Relaxed surfaces of K2PdF5 (P4/mmm)

Miller indices refer to the conventional cell with roughly a = 6.0 Å, c = 4.2 Å. A slab's termination, or an adsorbate's site, needn't be the most stable one. Unless it was free, the lattice is the bulk crystal's, which may come from another functional.

A (111) slab (60 F, 24 K and 12 Pd atoms), relaxed in r2SCAN+rVV10 with the first 38 atoms held:
96
Lattice="7.082 0 0 -2.1985 13.2955 0 0 0 32.9759" pbc="T T F"
F 5.759 4.02 13.533
F 1.119 10.668 13.533
F 1.08 0.754 13.637
F 3.419 2.387 13.585
F 3.522 7.402 13.637
F -1.221 9.035 13.585
Pd 2.199 1.535 15.037
K 5.74 1.535 15.037
F 1.08 3.137 15.037
K 3.419 4.858 15.037
F 5.759 6.58 15.037
K 1.099 8.182 15.037
Pd 4.64 8.182 15.037
F 3.522 9.785 15.037
K -1.221 11.506 15.037
F 1.119 13.228 15.037
F 3.317 2.315 16.436
F -1.323 8.963 16.436
F 0.978 0.682 16.488
F 1.08 5.697 16.54
F 3.419 7.33 16.488
F 3.522 12.345 16.54
F 5.72 1.433 17.939
K 0.978 3.154 17.939
F 3.317 4.876 17.939
Pd 2.199 6.478 17.939
K 5.74 6.478 17.939
F 1.08 8.08 17.939
K 3.419 9.802 17.939
F -1.323 11.523 17.939
K 1.099 13.126 17.939
Pd 4.64 13.126 17.939
F 0.875 0.611 19.339
F 3.317 7.259 19.339
F 5.72 3.993 19.443
F 0.978 5.626 19.391
F 1.08 10.641 19.443
F 3.419 12.274 19.391
F 1.159 10.75 7.984
F 3.728 12.482 7.987
F 5.636 3.848 8.069
Pd -0.065 4.866 9.01
F 5.881 6.464 9.06
K 5.695 1.505 9.22
F 1.057 3.265 9.18
K 0.92 8.336 9.229
K -1.253 11.464 9.212
Pd 2.403 11.584 9.224
K 3.495 4.653 9.27
F 3.457 9.954 9.304
F 1.27 13.159 9.332
F 1.324 5.89 9.963
F 1.219 10.77 10.634
F -1.166 9.118 10.744
F 3.517 12.332 10.654
F 3.517 2.418 10.792
F 5.9 4.13 10.806
K 1.065 3.137 12.036
K 5.774 6.591 12.031
F 3.495 4.811 12.143
F 1.086 8.276 12.098
Pd -0.007 9.9 12.125
K 3.511 9.876 12.125
F -1.117 11.506 12.148
K 1.199 13.168 12.143
F 5.761 1.638 12.175
Pd 4.647 3.234 12.157
K 5.64 1.493 20.833
F 0.873 3.154 20.828
F 3.344 9.85 20.833
Pd 2.192 11.426 20.819
F 1.077 13.022 20.801
Pd -0.236 4.76 20.851
K 3.328 4.785 20.851
F 5.752 6.384 20.878
K 1.064 8.069 20.945
K -1.309 11.523 20.94
F 0.923 5.542 22.232
F 0.938 10.53 22.17
F 3.322 12.243 22.184
F 3.322 2.328 22.323
F 5.62 3.89 22.342
F 5.515 8.77 23.013
F 5.569 1.502 23.645
F 3.382 4.706 23.672
K 5.919 6.324 23.746
K 3.344 10.007 23.706
Pd 4.436 3.076 23.752
K 1.01 3.196 23.764
F -1.3 11.395 23.796
K 1.144 13.156 23.756
F 0.958 8.197 23.916
Pd -0.178 9.794 23.966
F 1.203 10.813 24.907
F 3.111 2.178 24.989
F 5.68 3.911 24.992
